Relaxed structures: PtHgF6

A uniaxial stress strained PtHgF6 along [0001]. Positive strain is tensile. The atoms and the rest of the lattice relaxed, so that the only stress is the imposed one.

PtHgF6 (R-3), relaxed in HSE06 (VASP):
{"group": "R-3", "cell": {"a": 5.3, "c": 14.851}, "sites": [["F", "18f", 0.0046, 0.2992, 0.4237], ["Hg", "3a", 0, 0, 0], ["Pt", "3b", 0, 0, 0.5]]}

PtHgF6 (R-3), -1.6% uniaxial strain along [0001], relaxed in HSE06 (VASP):
{"group": "R-3", "cell": {"a": 5.347, "c": 14.613}, "sites": [["F", "18f", 0.0041, 0.2976, 0.4232], ["Hg", "3a", 0, 0, 0], ["Pt", "3b", 0, 0, 0.5]]}

PtHgF6 (R-3), -1.6% uniaxial strain along [0001], relaxed in PBEsol (VASP):
{"group": "R-3", "cell": {"a": 5.195, "c": 14.607}, "sites": [["F", "18f", 0.0161, 0.64, 0.0891], ["Hg", "3a", 0, 0, 0], ["Pt", "3b", 0, 0, 0.5]]}

PtHgF6 (R-3), -1.6% uniaxial strain along [0001], relaxed in r2SCAN (VASP):
{"group": "R-3", "cell": {"a": 5.155, "c": 14.701}, "sites": [["F", "18f", 0.0116, 0.6356, 0.0892], ["Hg", "3a", 0, 0, 0], ["Pt", "3b", 0, 0, 0.5]]}

PtHgF6 (R-3), -0.8% uniaxial strain along [0001], relaxed in HSE06 (VASP):
{"group": "R-3", "cell": {"a": 5.322, "c": 14.732}, "sites": [["F", "18f", 0.0046, 0.706, 0.4234], ["Hg", "3a", 0, 0, 0], ["Pt", "3b", 0, 0, 0.5]]}

PtHgF6 (R-3), -0.8% uniaxial strain along [0001], relaxed in PBEsol (VASP):
{"group": "R-3", "cell": {"a": 5.174, "c": 14.725}, "sites": [["F", "18f", 0.0156, 0.3756, 0.0893], ["Hg", "3a", 0, 0, 0], ["Pt", "3b", 0, 0, 0.5]]}

PtHgF6 (R-3), -0.8% uniaxial strain along [0001], relaxed in r2SCAN (VASP):
{"group": "R-3", "cell": {"a": 5.135, "c": 14.82}, "sites": [["F", "18f", 0.0113, 0.3754, 0.0895], ["Hg", "3a", 0, 0, 0], ["Pt", "3b", 0, 0, 0.5]]}

PtHgF6 (R-3), +0.8% uniaxial strain along [0001], relaxed in HSE06 (VASP):
{"group": "R-3", "cell": {"a": 5.275, "c": 14.969}, "sites": [["F", "18f", 0.0049, 0.3002, 0.424], ["Hg", "3a", 0, 0, 0], ["Pt", "3b", 0, 0, 0.5]]}

PtHgF6 (R-3), +0.8% uniaxial strain along [0001], relaxed in PBEsol (VASP):
{"group": "R-3", "cell": {"a": 5.135, "c": 14.963}, "sites": [["F", "18f", 0.0149, 0.6406, 0.0899], ["Hg", "3a", 0, 0, 0], ["Pt", "3b", 0, 0, 0.5]]}

PtHgF6 (R-3), +0.8% uniaxial strain along [0001], relaxed in r2SCAN (VASP):
{"group": "R-3", "cell": {"a": 5.1, "c": 15.06}, "sites": [["F", "18f", 0.011, 0.6372, 0.09], ["Hg", "3a", 0, 0, 0], ["Pt", "3b", 0, 0, 0.5]]}

PtHgF6 (R-3), +1.6% uniaxial strain along [0001], relaxed in HSE06 (VASP):
{"group": "R-3", "cell": {"a": 5.252, "c": 15.088}, "sites": [["F", "18f", 0.005, 0.7041, 0.4243], ["Hg", "3a", 0, 0, 0], ["Pt", "3b", 0, 0, 0.5]]}

PtHgF6 (R-3), +1.6% uniaxial strain along [0001], relaxed in PBEsol (VASP):
{"group": "R-3", "cell": {"a": 5.116, "c": 15.082}, "sites": [["F", "18f", 0.0146, 0.6411, 0.0902], ["Hg", "3a", 0, 0, 0], ["Pt", "3b", 0, 0, 0.5]]}

PtHgF6 (R-3), +1.6% uniaxial strain along [0001], relaxed in r2SCAN (VASP):
{"group": "R-3", "cell": {"a": 5.082, "c": 15.179}, "sites": [["F", "18f", 0.0109, 0.373, 0.0903], ["Hg", "3a", 0, 0, 0], ["Pt", "3b", 0, 0, 0.5]]}

PtHgF6 (R-3), +1.6% uniaxial strain along [0001], other dimensions held, relaxed in HSE06 (VASP):
{"group": "R-3", "cell": {"a": 5.3, "c": 15.088}, "sites": [["F", "18f", 0.0009, 0.2967, 0.5756], ["Hg", "3a", 0, 0, 0], ["Pt", "3b", 0, 0, 0.5]]}

PtHgF6 (R-3), +1.6% uniaxial strain along [0001], other dimensions held, relaxed in PBEsol (VASP):
{"group": "R-3", "cell": {"a": 5.154, "c": 15.082}, "sites": [["F", "18f", 0.0183, 0.6453, 0.0903], ["Hg", "3a", 0, 0, 0], ["Pt", "3b", 0, 0, 0.5]]}

PtHgF6 (R-3), +1.6% uniaxial strain along [0001], other dimensions held, relaxed in r2SCAN (VASP):
{"group": "R-3", "cell": {"a": 5.118, "c": 15.179}, "sites": [["F", "18f", 0.0142, 0.6416, 0.0904], ["Hg", "3a", 0, 0, 0], ["Pt", "3b", 0, 0, 0.5]]}
